Relaxed structures from a DFT study of Al substituting for Rh at the asymmetric 52.2° grain boundary (3 -4 0)/(2 -11 10) (Σ75) in CsCl-type RhAl

They can include metastable forms and reference structures, such as a clean host or a free molecule. Learned potentials proposed many of the starting structures, and made any amorphous part.

A form of the boundary (Al163Rh147), relaxed in r2SCAN:
310
Lattice="8.9356 0 0.0012 -2.9785 14.8927 -0.0045 -3.9241 8.5197 32.0117" pbc="T T T"
Rh 0 0 0
Rh 2.976 14.89 0.002
Al -1.498 12.815 0.298
Al 1.477 12.813 0.297
Al 4.458 12.817 0.296
Rh -0.017 10.701 0.604
Rh 2.961 10.726 0.596
Rh 5.95 10.708 0.591
Al -1.489 8.621 0.919
Al 1.482 8.624 0.908
Al 4.471 8.623 0.915
Rh 2.994 6.54 1.182
Rh 0.008 6.57 1.168
Rh 5.971 6.551 1.213
Al 1.522 4.46 1.453
Al 4.485 4.463 1.481
Al 7.447 4.467 1.468
Rh 0.001 2.365 1.779
Rh 2.982 2.374 1.787
Rh 5.966 2.384 1.773
Al -1.493 15.182 2.105
Al 1.474 15.182 2.103
Al 4.445 15.187 2.1
Rh 5.936 13.107 2.347
Rh -0.023 13.102 2.361
Rh 2.954 13.109 2.372
Al 1.445 10.999 2.65
Al 4.463 11.005 2.647
Al -1.52 11.016 2.677
Rh -0.003 8.909 3.024
Rh 2.985 8.909 2.953
Rh 5.971 8.919 3.025
Al 1.528 6.849 3.296
Al 4.515 6.837 3.341
Rh 0.038 4.744 3.443
Al -1.48 6.85 3.352
Rh 3.013 4.742 3.537
Rh 5.977 4.741 3.551
Al 1.445 2.644 3.918
Al 4.494 2.641 3.871
Al 7.488 2.645 3.947
Rh -0.018 15.442 4.175
Rh -3.004 15.469 4.164
Rh 2.945 15.47 4.187
Al -1.534 13.404 4.517
Al 1.474 13.432 4.542
Al 4.425 13.422 4.475
Rh 2.92 11.264 4.624
Rh -0.05 11.29 4.698
Rh 5.91 11.321 4.702
Al 4.523 9.203 5.101
Al 1.477 9.178 5.202
Al -1.47 9.219 5.272
Rh 0.068 7.091 5.383
Rh 3.034 7.12 5.351
Al -1.31 4.953 5.468
Al 1.49 4.958 5.515
Rh 6.055 7.074 5.571
Al 4.499 4.996 5.661
Rh 3.011 2.867 5.836
Rh 6.029 2.919 5.941
Al 4.287 15.577 6.334
Al -1.638 15.824 6.31
Al 1.446 11.671 6.596
Al 4.126 11.871 6.602
Rh -3.128 13.689 6.639
Rh -0.142 13.69 6.607
Al 1.377 15.765 6.611
Al -1.642 11.627 6.76
Rh 3.137 9.436 7.107
Al -0.872 2.989 7.33
Rh 0.187 5.212 7.639
Al -0.955 7.619 7.62
Al 2.821 4.303 7.683
Al 6.482 5.232 7.702
Al 1.913 7.138 7.679
Al 5.477 8.53 7.78
Rh 4.322 6.335 7.863
Al 0.991 9.633 8.41
Rh -1.488 10.013 8.542
Al 5.103 10.989 8.72
Rh 2.58 11.737 8.709
Al 4.092 13.775 8.672
Al 0.016 12.352 8.768
Al -0.955 14.986 8.839
Rh -3.404 15.926 8.83
Rh 1.582 14.509 8.891
Al 2.984 16.62 8.964
Rh 0.453 17.253 9.181
Al 0.973 3.126 9.383
Rh 7.412 3.812 9.585
Al 4.872 4.481 9.651
Rh 2.416 5.25 9.816
Rh 6.444 6.599 9.908
Al -0.035 5.918 9.961
Al 3.958 7.322 10.09
Rh 1.512 7.941 10.263
Al -0.948 8.568 10.397
Al 3.031 9.986 10.438
Rh 5.483 9.282 10.497
Rh 0.53 10.693 10.65
Al -1.943 11.419 10.649
Rh 4.52 12.101 10.835
Al 2.027 12.829 10.843
Al -2.925 14.149 10.842
Rh -0.464 13.485 10.954
Rh 3.551 14.888 11.032
Al 1.03 15.583 11.09
Rh -1.48 16.241 11.22
Al -3.935 16.934 11.294
Al 2.981 3.435 11.539
Rh 2.495 17.657 11.454
Rh 0.511 4.149 11.758
Al 6.927 4.873 11.825
Rh 4.457 5.548 11.965
Al 1.986 6.249 12.102
Rh -0.517 6.912 12.231
Al 5.964 7.605 12.283
Rh 3.495 8.329 12.419
Al 1.019 9.016 12.498
Rh -1.45 9.714 12.629
Al 4.994 10.414 12.673
Rh 2.5 11.108 12.779
Al 0.029 11.811 12.856
Rh -2.447 12.505 12.937
Al 4.003 13.216 13.002
Rh 1.534 13.912 13.099
Al -0.967 14.598 13.168
Rh -3.44 15.282 13.249
Al 3.016 15.977 13.328
Rh 0.523 16.669 13.446
Al -1.957 17.346 13.556
Rh -4.449 18.051 13.677
Al 4.983 3.848 13.784
Rh 2.503 4.54 13.933
Al 0.015 5.229 14.051
Rh 6.458 5.929 14.164
Al 3.987 6.631 14.258
Rh 1.503 7.324 14.376
Al -0.982 8.022 14.48
Rh 5.48 8.716 14.577
Al 2.999 9.419 14.657
Rh 0.522 10.106 14.772
Al -1.962 10.815 14.84
Rh 4.495 11.505 14.928
Al 2.015 12.204 14.999
Rh -0.467 12.902 15.094
Al -2.948 13.597 15.171
Rh 3.513 14.295 15.265
Al 1.026 14.991 15.354
Rh -1.455 15.682 15.456
Al -3.938 16.374 15.546
Rh 2.512 17.068 15.657
Al 0.029 17.763 15.773
Rh -2.455 18.452 15.888
Al -4.938 19.148 16.003
Rh 4.493 4.952 16.122
Al 2.008 5.64 16.237
Rh -0.475 6.335 16.353
Al 5.975 7.03 16.464
Rh 3.493 7.722 16.554
Al 1.011 8.413 16.657
Rh -1.475 9.108 16.745
Al 4.985 9.806 16.839
Rh 2.504 10.501 16.916
Al 0.023 11.2 17.011
Rh -2.458 11.899 17.082
Al 4 12.589 17.17
Rh 1.515 13.298 17.238
Al -0.962 13.985 17.353
Rh -3.442 14.687 17.433
Al 3.019 15.382 17.53
Rh 0.534 16.079 17.634
Al -1.95 16.773 17.752
Rh -4.421 17.475 17.846
Al 2.023 18.175 17.959
Rh -0.465 18.863 18.077
Al -2.946 19.555 18.227
Rh 6.486 5.353 18.333
Al 3.994 6.058 18.454
Rh 1.514 6.734 18.564
Al -0.979 7.426 18.682
Rh 5.478 8.121 18.761
Al 3.005 8.806 18.842
Rh 0.504 9.492 18.911
Al -1.965 10.187 19.008
Rh 4.484 10.898 19.073
Al 2.008 11.593 19.154
Rh -0.462 12.295 19.231
Al -2.957 12.989 19.337
Rh 3.488 13.69 19.381
Al 1.019 14.387 19.512
Rh -1.458 15.075 19.591
Al -3.927 15.799 19.727
Rh 2.555 16.492 19.78
Al 0.051 17.155 19.908
Rh -2.42 17.856 20.045
Al -4.89 18.53 20.185
Rh 1.526 19.255 20.252
Al -0.944 19.969 20.471
Rh -0.458 5.747 20.556
Al 5.972 6.469 20.716
Rh 3.518 7.163 20.79
Al 1.008 7.821 20.92
Rh -1.513 8.515 20.978
Rh 2.501 9.919 21.056
Al 4.962 9.255 21.168
Al 0.01 10.574 21.167
Rh -2.483 11.302 21.175
Al 3.98 11.985 21.361
Rh 1.508 12.711 21.361
Rh -3.446 14.122 21.513
Al -0.994 13.418 21.572
Al 2.985 14.836 21.613
Rh 0.525 15.462 21.747
Al -1.92 16.082 21.92
Al 2.073 17.486 22.049
Rh -4.407 16.805 22.102
Rh -0.379 18.154 22.194
Al -2.834 18.922 22.359
Rh -5.374 19.592 22.425
Al 1.065 20.277 22.627
Rh 1.585 6.15 22.83
Al -0.947 6.784 23.046
Rh 0.455 8.894 23.119
Rh 5.442 7.477 23.18
Al 2.993 8.417 23.171
Al 2.021 11.052 23.242
Al -2.055 9.629 23.338
Rh -0.543 11.667 23.301
Al -3.066 12.415 23.29
Rh 3.526 13.391 23.468
Al 1.046 13.771 23.6
Rh -2.285 17.069 24.147
Al -3.439 14.874 24.23
Al 0.125 16.266 24.331
Al -4.444 18.172 24.308
Al -0.784 19.101 24.327
Al 2.993 15.785 24.39
Rh 1.85 18.191 24.371
Al 2.909 20.415 24.68
Rh -1.1 13.968 24.903
Al 3.68 11.777 25.25
Al 0.66 7.639 25.399
Rh 2.179 9.713 25.403
Rh 5.165 9.715 25.371
Al -2.089 11.533 25.408
Al 0.591 11.733 25.414
Al 3.675 7.58 25.7
Al -2.25 7.826 25.676
Rh -3.992 20.484 26.069
Rh -0.974 20.537 26.174
Al -2.462 18.408 26.349
Rh -4.017 16.33 26.439
Al 0.548 18.446 26.495
Al 3.348 18.45 26.542
Rh 1.97 16.313 26.627
Al 3.507 14.185 26.738
Rh -0.997 16.284 26.659
Al 0.56 14.226 26.808
Al -2.485 14.201 26.909
Rh -3.873 12.083 27.308
Rh 2.088 12.113 27.312
Rh -0.883 12.14 27.386
Al -2.387 9.982 27.535
Al 0.563 9.971 27.468
Al 3.572 9.999 27.494
Rh -0.908 7.933 27.823
Rh 5.041 7.934 27.846
Rh 2.055 7.961 27.835
Al -5.451 20.759 28.063
Al -2.457 20.762 28.139
Al 0.592 20.76 28.092
Rh -3.94 18.663 28.459
Rh -0.975 18.662 28.473
Rh 1.999 18.66 28.567
Al -2.477 16.567 28.669
Al 0.51 16.554 28.714
Al 3.517 16.554 28.658
Rh -3.934 14.485 28.985
Rh 2.041 14.495 28.986
Rh -0.948 14.494 29.057
Al 3.557 12.388 29.333
Al -2.425 12.399 29.363
Al 0.593 12.405 29.36
Rh -0.916 10.294 29.638
Rh 2.06 10.302 29.649
Rh -3.899 10.297 29.663
Al -2.408 8.216 29.911
Al 0.563 8.222 29.907
Al 3.531 8.222 29.905
Rh -3.928 21.019 30.237
Rh -0.944 21.029 30.223
Rh 2.036 21.039 30.231
Al -5.41 18.937 30.542
Al -2.448 18.941 30.529
Al 0.516 18.943 30.557
Rh 2.029 16.834 30.842
Rh -3.933 16.853 30.797
Rh -0.956 16.863 30.828
Al -2.433 14.781 31.095
Al 0.556 14.78 31.102
Al 3.526 14.782 31.091
Rh -3.913 12.695 31.419
Rh -0.924 12.677 31.414
Rh 2.054 12.703 31.406
Al -2.42 10.587 31.714
Al 0.56 10.59 31.713
Al 3.536 10.589 31.712
Rh -3.917 23.407 32.003

A form of the boundary (Al167Rh151), relaxed in r2SCAN:
318
Lattice="8.9356 0 -0.0097 -2.9785 14.8927 -0.0017 -1.8296 7.7351 32.5947" pbc="T T T"
Rh 0 0 0
Rh 5.921 0.001 -0.008
Rh 0.001 14.88 0.007
Al -1.48 12.814 0.32
Al 1.499 12.819 0.32
Al 4.478 12.819 0.316
Rh 0.008 10.725 0.603
Rh 2.988 10.722 0.605
Rh 5.973 10.723 0.597
Al -1.487 8.634 0.908
Al 1.492 8.632 0.902
Al 4.471 8.634 0.903
Rh -0.01 6.553 1.187
Rh 2.971 6.553 1.178
Rh 5.95 6.556 1.182
Al 1.473 4.466 1.477
Al 4.454 4.468 1.475
Al 7.43 4.47 1.484
Rh -0.013 2.378 1.765
Rh 2.973 2.364 1.754
Rh 5.945 2.37 1.772
Al -1.483 15.181 2.104
Al 1.496 15.179 2.107
Al 4.471 15.182 2.102
Rh 0.016 13.105 2.408
Rh 2.994 13.124 2.374
Rh 5.978 13.103 2.393
Al -1.472 11.017 2.693
Al 1.49 11.018 2.676
Al 4.5 11.017 2.66
Rh 0.005 8.926 2.992
Rh 2.974 8.923 2.973
Rh 5.958 8.935 2.985
Al 1.465 6.845 3.288
Al 4.452 6.849 3.289
Al 7.421 6.849 3.298
Rh -0.032 4.769 3.544
Rh 2.953 4.758 3.512
Rh 5.926 4.768 3.542
Al 1.484 2.665 3.818
Al 4.45 2.669 3.837
Al 7.408 2.662 3.833
Rh -2.963 15.48 4.158
Rh 0.017 15.465 4.194
Rh 2.988 15.465 4.207
Al 4.515 13.41 4.511
Al -1.437 13.397 4.554
Al 1.505 13.408 4.558
Rh 3.018 11.313 4.655
Rh 5.992 11.311 4.744
Rh 0.024 11.309 4.763
Al -1.459 9.218 5.085
Al 4.405 9.22 5.114
Al 1.533 9.213 5.152
Rh 2.942 7.143 5.328
Rh -0.053 7.132 5.386
Rh 5.917 7.116 5.371
Al 1.442 5.074 5.616
Al 4.43 5.069 5.678
Al 7.346 5.07 5.677
Rh -0.051 2.953 5.822
Rh 2.955 2.962 5.856
Rh 5.904 2.953 5.896
Al -1.41 15.748 6.296
Al 4.468 15.727 6.398
Al 1.509 15.756 6.415
Rh 3.056 13.658 6.592
Rh 6.021 13.697 6.568
Al 1.69 11.524 6.694
Al 4.479 11.533 6.753
Rh 0.116 13.631 6.792
Al -1.46 11.576 6.884
Rh 5.966 9.455 7.026
Rh 0.105 9.539 7.161
Al 1.368 7.369 7.539
Al 4.33 7.527 7.487
Rh 2.843 5.41 7.647
Al -1.564 7.545 7.649
Rh -0.175 5.389 7.745
Al 7.401 3.208 7.81
Al 1.335 3.37 7.78
Al 4.318 3.253 7.932
Rh 5.823 5.387 7.932
Rh -2.778 16.032 8.322
Al 2.164 9.593 8.595
Al 2.07 14.218 8.839
Al 5.836 10.824 8.939
Rh 3.201 11.811 8.896
Al 4.942 13.703 8.933
Al 0.572 11.816 8.957
Al -0.454 15.041 8.984
Rh -1.613 12.863 9.113
Al 4.019 16.157 9.693
Rh 1.501 16.566 9.809
Al 1.273 5.414 9.895
Al 7.57 6.052 9.916
Al 2.026 2.491 10.021
Rh -0.44 3.48 9.964
Al 5.961 3.857 10.038
Rh 3.61 4.561 10.127
Al 4.954 6.743 10.14
Rh 2.561 7.62 10.122
Al 0.081 8.45 10.214
Rh 6.517 8.792 10.425
Al 4.004 9.689 10.665
Rh 1.52 10.416 10.866
Al -1.05 11.06 10.918
Rh 5.425 11.811 11.073
Al 2.981 12.502 11.23
Rh 0.513 13.17 11.18
Al -1.977 13.884 11.343
Rh 4.519 14.504 11.559
Al 2.058 15.125 11.672
Al -2.915 16.543 11.737
Rh -0.45 15.823 11.812
Rh 3.552 17.232 11.943
Al 4.044 2.997 12.008
Rh 1.558 3.771 12.092
Al -0.925 4.442 12.173
Rh 5.55 5.149 12.218
Al 3.031 5.864 12.212
Rh 0.52 6.561 12.192
Al 6.995 7.258 12.413
Rh 4.52 7.921 12.502
Al 2.045 8.603 12.561
Rh -0.451 9.334 12.716
Al 6 10.004 12.802
Rh 3.53 10.719 13.028
Al 1.005 11.445 13.102
Rh -1.467 12.11 13.234
Al 5 12.808 13.385
Rh 2.498 13.476 13.516
Al 0.044 14.152 13.582
Rh -2.428 14.877 13.712
Al 4.038 15.559 13.805
Rh 1.571 16.265 13.93
Al -0.93 16.968 13.973
Al 6.019 3.469 14.15
Rh -3.408 17.657 14.071
Rh 3.534 4.166 14.225
Al 1.051 4.886 14.268
Rh 7.512 5.574 14.361
Al 5.021 6.258 14.447
Rh 2.541 6.951 14.508
Al 0.066 7.642 14.578
Rh 6.517 8.344 14.726
Al 4.039 9.021 14.83
Rh 1.545 9.718 14.939
Al -0.94 10.416 15.053
Rh 5.519 11.106 15.207
Al 3.033 11.8 15.331
Rh 0.541 12.49 15.443
Al -1.937 13.191 15.55
Rh 4.52 13.883 15.681
Al 2.041 14.577 15.795
Rh -0.436 15.27 15.874
Al -2.917 15.961 15.967
Rh 3.544 16.658 16.08
Al 1.055 17.364 16.145
Rh -1.434 18.054 16.22
Al 5.025 18.755 16.286
Rh 5.526 4.563 16.374
Al 3.037 5.253 16.449
Rh 0.548 5.959 16.513
Al 7.009 6.656 16.626
Rh 4.528 7.347 16.72
Al 2.052 8.04 16.799
Rh -0.428 8.734 16.913
Al 6.029 9.426 17.044
Rh 3.551 10.127 17.15
Al 1.059 10.817 17.263
Rh -1.427 11.511 17.387
Al 5.032 12.201 17.54
Rh 2.547 12.899 17.654
Al 0.054 13.596 17.764
Rh -2.424 14.273 17.867
Al 4.026 14.975 18.016
Rh 1.552 15.665 18.085
Al -0.928 16.359 18.147
Rh -3.42 17.043 18.232
Al 3.042 17.731 18.325
Rh 0.558 18.451 18.368
Al -1.926 19.148 18.444
Rh 7.5 4.96 18.522
Al 5.022 5.649 18.621
Rh 2.521 6.352 18.664
Al 0.055 7.058 18.789
Rh 6.52 7.739 18.882
Al 4.048 8.465 19.011
Rh 1.594 9.141 19.077
Al -0.908 9.809 19.208
Rh 5.559 10.507 19.36
Al 3.087 11.172 19.492
Rh 0.563 11.898 19.565
Al -1.908 12.612 19.792
Rh 4.543 13.283 19.877
Al 2.047 14.014 20.033
Rh -0.428 14.696 20.091
Al -2.903 15.359 20.18
Rh 3.572 16.056 20.401
Al 1.062 16.753 20.381
Rh -1.458 17.468 20.376
Al 5.017 18.175 20.42
Rh 2.534 18.846 20.501
Al 0.049 19.62 20.586
Rh 0.54 5.385 20.651
Rh 4.542 6.794 20.781
Al 7.007 6.074 20.857
Al 2.034 7.492 20.921
Rh -0.427 8.113 21.035
Al 6.07 8.733 21.251
Rh 3.579 9.447 21.413
Al 1.111 10.114 21.364
Rh -1.333 10.806 21.521
Al 5.142 11.557 21.676
Rh 2.573 12.201 21.728
Al 0.088 12.928 21.929
Rh -2.425 13.825 22.169
Al 4.011 14.167 22.38
Rh 1.531 14.997 22.472
Al -0.862 15.874 22.454
Rh 0.482 18.056 22.466
Al -1.869 18.76 22.555
Rh 4.532 19.137 22.629
Al 2.066 20.126 22.572
Al -3.478 16.565 22.677
Al 2.819 17.203 22.698
Rh 2.591 6.051 22.785
Al 0.074 6.46 22.901
Rh 5.705 9.754 23.48
Al 4.546 7.576 23.609
Al 3.521 10.801 23.636
Al -0.85 8.914 23.661
Rh 0.891 10.806 23.698
Al -1.744 11.793 23.655
Al 2.022 8.399 23.754
Al 1.928 13.023 23.999
Rh 6.87 6.585 24.272
Rh -1.731 17.23 24.662
Al -0.226 19.364 24.662
Rh 4.267 17.228 24.848
Al 2.757 19.247 24.813
Al -3.309 19.409 24.784
Al 5.657 15.072 24.945
Rh 1.249 17.207 24.946
Al -0.238 15.09 25.107
Al 2.725 15.247 25.055
Rh 3.987 13.078 25.433
Rh -1.874 13.162 25.568
Al 5.552 11.041 25.709
Rh 3.976 8.986 25.801
Al -0.387 11.084 25.841
Al 2.402 11.093 25.899
Rh -1.929 8.92 26.025
Rh 1.037 8.958 26.001
Al -0.376 6.89 26.196
Al 2.583 6.861 26.178
Al 5.502 6.869 26.298
Rh -1.812 19.663 26.697
Rh 1.138 19.655 26.738
Rh 4.143 19.664 26.771
Al -3.254 17.547 26.916
Al -0.338 17.547 26.915
Al 2.651 17.543 26.978
Rh -1.825 15.501 27.223
Rh 4.145 15.485 27.208
Rh 1.15 15.474 27.265
Al 2.559 13.404 27.442
Al -0.313 13.397 27.479
Al 5.552 13.399 27.509
Rh -1.9 11.306 27.85
Rh 4.068 11.308 27.831
Rh 1.074 11.303 27.939
Al 2.588 9.209 28.035
Al 5.529 9.22 28.039
Al -0.423 9.207 28.083
Rh 7.055 7.137 28.436
Rh 1.104 7.151 28.387
Rh 4.075 7.152 28.399
Al -0.358 19.948 28.756
Al -3.316 19.955 28.761
Al 2.608 19.952 28.775
Rh 4.125 17.848 29.049
Rh -1.834 17.849 29.051
Rh 1.139 17.859 29.082
Al -3.329 15.768 29.295
Al -0.36 15.768 29.304
Al 2.627 15.772 29.306
Rh -1.865 13.682 29.609
Rh 1.118 13.694 29.621
Rh 4.087 13.691 29.602
Al -0.407 11.6 29.934
Al 2.602 11.599 29.918
Al 5.564 11.6 29.9
Rh -1.886 9.514 30.2
Rh 1.099 9.493 30.219
Rh 4.076 9.512 30.186
Al -0.379 7.435 30.492
Al 2.596 7.438 30.487
Al 5.575 7.436 30.49
Rh -1.853 20.247 30.822
Rh 4.105 20.239 30.829
Rh 1.119 20.253 30.839
Al -3.337 18.147 31.11
Al -0.362 18.149 31.119
Al 2.619 18.151 31.117
Rh -1.858 16.061 31.412
Rh 1.122 16.064 31.416
Rh 4.103 16.064 31.407
Al -0.379 13.983 31.691
Al 2.6 13.985 31.692
Al 5.579 13.983 31.685
Rh -1.881 11.894 31.997
Rh 1.105 11.895 31.988
Rh 4.084 11.892 31.99
Al -0.386 9.798 32.278
Al 2.593 9.798 32.273
Al 5.572 9.802 32.274
